Relaxed structures: Fm-3m NaCl(100) on C2/c SrGa4O7(110)

6 cells of NaCl(100) on 2 of SrGa4O7(110), with [03-1] along [1-12]; the film is strained by +1.3% and −3.2% in the plane and +0.6% along its normal. The learned potential PET-MAD placed the film on the substrate, for up to three pairs of terminations. DFT then relaxed up to 6 Å on each side of the interface, with the rest of the substrate held and the rest of the film rigid, and the same atoms of each slab alone.

The interface (42 Cl, 48 Ga, 42 Na, 84 O and 12 Sr atoms), relaxed in r2SCAN+rVV10:
228
Lattice="3.883 7.9492 0 -7.5277 7.9492 0 0 0 53.76" pbc="T T F"
O -2.511 6.52 6.701
O -4.333 14.469 6.701
Ga -1.036 5.745 7.258
O -4.999 10.169 7.259
O 0.706 10.169 7.259
Ga -2.858 13.694 7.258
O -5.452 6.934 7.489
O 0.254 6.934 7.489
Sr -6.963 9.009 7.545
Sr -1.258 9.009 7.545
O -0.949 4.141 8.053
Ga -3.759 6.577 8.065
Ga 1.947 6.577 8.065
O -2.772 12.09 8.053
Ga -2.69 3.324 8.515
Ga -4.512 11.273 8.515
O -3.82 4.855 8.856
O 1.885 4.855 8.856
O -2.966 7.88 9.061
O 2.74 7.881 9.061
Ga 0.276 4.125 9.514
Ga -1.546 12.074 9.514
O 0.599 2.354 9.696
O -1.223 10.303 9.696
O -2.234 2.747 10.21
O -4.056 10.697 10.21
Ga -3.645 8.927 10.361
Ga 2.06 8.927 10.361
O -0.406 5.146 10.819
O -2.228 13.095 10.819
O -5.3 8.169 10.884
O 0.405 8.169 10.884
Ga -6.495 9.543 11.294
Ga -0.789 9.543 11.294
O -0.633 0.902 11.823
Ga -5.402 6.524 11.754
Ga 0.303 6.524 11.754
O -2.455 8.851 11.823
Sr -2.218 4.218 12.273
Sr -4.041 12.167 12.273
O -3.742 6.194 12.453
O 1.963 6.194 12.453
O -5.849 10.521 12.656
O -0.144 10.521 12.656
Ga -2.55 7.468 13.082
Ga 3.155 7.468 13.082
O -0.89 6.7 13.164
O -2.712 14.649 13.164
O -0.694 3.738 14.199
O -2.517 11.688 14.199
Ga 0.966 2.971 14.281
Ga -0.857 10.92 14.281
O -3.262 7.866 14.706
O 2.443 7.866 14.706
O -3.547 4.244 14.91
O -5.369 12.193 14.91
Sr -5.071 6.221 15.09
Sr 0.634 6.221 15.09
O -6.657 9.537 15.54
O -0.951 9.537 15.54
Ga -1.887 3.914 15.608
Ga -3.709 11.864 15.608
Ga -0.794 0.877 16.086
Ga -2.617 8.827 16.086
O -1.982 2.271 16.502
O -1.174 5.318 16.518
O -3.804 10.22 16.502
O -2.997 13.268 16.518
Ga -5.469 9.472 16.993
Ga 0.236 9.472 16.993
O -5.071 7.697 17.166
O 0.634 7.697 17.166
O -2.218 8.081 17.705
O 3.487 8.081 17.705
Ga -1.82 6.306 17.878
Ga -3.642 14.255 17.878
O -3.485 5.557 18.37
O 2.22 5.557 18.37
O -6.115 10.46 18.353
O -0.41 10.46 18.353
Ga -4.673 6.951 18.786
Ga 1.033 6.951 18.786
Ga -3.58 3.914 19.263
O -0.633 6.241 19.331
Ga -5.402 11.864 19.263
O -2.455 14.19 19.331
Sr -0.396 1.608 19.782
Sr -2.218 9.557 19.782
O -1.92 3.584 19.961
O -3.742 11.534 19.961
O -4.027 7.912 20.165
O 1.678 7.912 20.165
Ga -0.727 4.858 20.59
Ga -2.55 12.807 20.59
O 0.933 4.09 20.672
O -0.89 12.04 20.672
O -6.4 9.078 21.707
O -0.694 9.078 21.707
Ga -4.74 8.31 21.79
Ga 0.966 8.31 21.79
O -1.44 5.257 22.215
O -3.262 13.206 22.215
O -3.547 9.584 22.419
O 2.158 9.584 22.419
Sr -3.249 3.611 22.598
Sr -5.071 11.56 22.598
O 0.897 6.858 22.947
Ga -0.068 1.284 23.107
O -4.83 6.992 23.118
Ga -1.888 9.268 23.112
Ga -0.782 6.252 23.541
Ga -2.598 14.159 23.588
O 0.65 2.678 24.017
O -1.947 7.637 24.032
O -3.808 15.532 23.981
O -1.211 10.663 24.057
Ga 2.061 6.79 24.419
Ga -3.618 6.898 24.552
O -3.252 5.121 24.677
O -5.036 12.991 24.661
O -0.356 5.484 25.127
O -2.221 13.412 25.209
Ga -0.034 3.713 25.311
Ga -1.862 11.64 25.415
O 1.293 7.865 25.633
O -1.704 2.969 25.794
O -4.12 7.801 26.03
O -3.476 10.888 26.068
Ga -2.79 4.452 26.319
Ga -4.646 12.383 26.353
Ga 2.072 9.214 26.547
O 1.151 3.678 26.777
O -0.626 11.642 26.845
Ga -3.623 9.266 27.009
Sr -0.542 7.003 27.104
O -0.135 0.92 27.161
Sr -6.191 6.903 27.27
O -2.079 5.319 27.669
O -4.14 13.392 27.703
Ga 0.962 2.191 27.799
O -1.984 9.059 27.863
O 0.904 9.223 27.967
Ga -0.587 10.219 27.972
O -5.052 9.243 28.18
Na 2.225 5.149 29.591
Cl 0.084 2.96 29.824
Na -2.018 4.958 29.819
Na 1.873 8.875 29.995
Cl -0.005 6.844 30.126
Na -2.154 8.746 30.221
Cl -0.251 10.959 30.165
Cl -3.95 6.778 30.277
Cl -3.599 15.133 30.329
Na -5.456 8.972 30.436
Cl -3.752 11.002 30.482
Na -2.052 12.97 30.493
Cl -1.95 4.885 32.921
Na -0.015 6.899 32.946
Cl 1.886 8.983 32.93
Na -0.027 2.99 33.05
Na -3.814 6.896 33.049
Cl -1.903 8.886 33.031
Cl 1.854 4.971 33.061
Cl -5.702 8.937 33.132
Na -3.796 10.939 33.131
Na -0.012 10.898 33.091
Na -3.782 14.915 33.058
Cl -1.86 12.907 33.163
Cl -0.065 2.963 35.853
Na -1.947 4.95 35.853
Na 1.857 4.95 35.853
Cl -3.829 6.937 35.853
Cl -0.025 6.937 35.853
Na -5.711 8.924 35.853
Na -1.907 8.924 35.853
Na 1.896 8.924 35.853
Cl -3.789 10.912 35.853
Cl 0.015 10.912 35.853
Na -1.867 12.899 35.853
Cl -3.749 14.886 35.853
Na -0.065 2.963 38.645
Cl -1.947 4.95 38.645
Cl 1.857 4.95 38.645
Na -3.829 6.937 38.645
Na -0.025 6.937 38.645
Cl -5.711 8.924 38.645
Cl -1.907 8.924 38.645
Cl 1.896 8.924 38.645
Na -3.789 10.912 38.645
Na 0.015 10.912 38.645
Cl -1.867 12.899 38.645
Na -3.749 14.886 38.645
Cl -0.065 2.963 41.437
Na -1.947 4.95 41.437
Na 1.857 4.95 41.437
Cl -3.829 6.937 41.437
Cl -0.025 6.937 41.437
Na -5.711 8.924 41.437
Na -1.907 8.924 41.437
Na 1.896 8.924 41.437
Cl -3.789 10.912 41.437
Cl 0.015 10.912 41.437
Na -1.867 12.899 41.437
Cl -3.749 14.886 41.437
Na -0.054 2.967 44.245
Cl -1.943 4.949 44.214
Cl 1.86 4.949 44.214
Na -3.818 6.941 44.245
Na -0.014 6.941 44.245
Cl -5.707 8.923 44.214
Cl -1.904 8.923 44.214
Cl 1.9 8.923 44.214
Na -3.778 10.916 44.245
Na 0.026 10.916 44.245
Cl -1.864 12.898 44.214
Na -3.738 14.89 44.245
Na -1.943 4.948 46.962
Na 1.86 4.948 46.962
Na -5.707 8.922 46.962
Na -1.903 8.922 46.962
Na 1.9 8.922 46.962
Na -1.864 12.897 46.962
Cl -0.062 2.959 47.072
Cl -3.826 6.934 47.072
Cl -0.022 6.934 47.072
Cl -3.786 10.908 47.072
Cl 0.018 10.908 47.072
Cl -3.746 14.883 47.072

The strained slab of Fm-3m NaCl(100) alone (42 Cl and 42 Na atoms), relaxed in r2SCAN+rVV10:
84
Lattice="3.883 7.9492 0 -7.5277 7.9492 0 0 0 30.24" pbc="T T F"
Cl -0.066 2.963 6.694
Cl -3.827 6.936 6.696
Cl -0.022 6.936 6.708
Cl -3.79 10.91 6.7
Cl 0.012 10.908 6.703
Cl -3.747 14.887 6.701
Na -1.947 4.948 6.806
Na 1.856 4.95 6.81
Na -5.709 8.925 6.81
Na -1.905 8.923 6.809
Na 1.9 8.928 6.819
Na -1.867 12.899 6.81
Na -0.072 2.961 9.51
Na -3.832 6.938 9.513
Na -0.03 6.935 9.515
Cl -5.715 8.925 9.549
Na -3.789 10.913 9.514
Na 0.01 10.909 9.517
Na -3.753 14.888 9.512
Cl -1.953 4.949 9.552
Cl 1.853 4.95 9.55
Cl -1.911 8.922 9.551
Cl 1.893 8.924 9.551
Cl -1.87 12.9 9.551
Cl -0.07 2.966 12.328
Na -1.951 4.953 12.328
Na 1.852 4.953 12.328
Cl -3.833 6.94 12.328
Cl -0.03 6.94 12.328
Na -5.715 8.928 12.328
Na -1.912 8.928 12.328
Na 1.892 8.928 12.328
Cl -3.794 10.915 12.328
Cl 0.01 10.915 12.328
Na -1.872 12.902 12.328
Cl -3.754 14.889 12.328
Na -0.07 2.966 15.119
Cl -1.951 4.953 15.119
Cl 1.852 4.953 15.119
Na -3.833 6.94 15.119
Na -0.03 6.94 15.119
Cl -5.715 8.928 15.119
Cl -1.912 8.928 15.119
Cl 1.892 8.928 15.119
Na -3.794 10.915 15.119
Na 0.01 10.915 15.119
Cl -1.872 12.902 15.119
Na -3.754 14.889 15.119
Cl -0.07 2.966 17.911
Na -1.951 4.953 17.911
Na 1.852 4.953 17.911
Cl -3.833 6.94 17.911
Cl -0.03 6.94 17.911
Na -5.715 8.928 17.911
Na -1.912 8.928 17.911
Na 1.892 8.928 17.911
Cl -3.794 10.915 17.911
Cl 0.01 10.915 17.911
Na -1.872 12.902 17.911
Cl -3.754 14.889 17.911
Na -0.058 2.97 20.719
Cl -1.948 4.952 20.688
Cl 1.856 4.952 20.688
Na -3.822 6.944 20.719
Na -0.019 6.944 20.719
Cl -5.712 8.926 20.688
Cl -1.908 8.926 20.688
Cl 1.895 8.926 20.688
Na -3.783 10.919 20.719
Na 0.021 10.919 20.719
Cl -1.868 12.901 20.688
Na -3.743 14.893 20.719
Na -1.948 4.951 23.436
Na 1.856 4.951 23.436
Na -5.712 8.926 23.436
Na -1.908 8.926 23.436
Na 1.896 8.926 23.436
Na -1.868 12.9 23.436
Cl -0.066 2.962 23.546
Cl -3.83 6.937 23.546
Cl -0.027 6.937 23.546
Cl -3.791 10.911 23.546
Cl 0.013 10.911 23.546
Cl -3.751 14.886 23.546
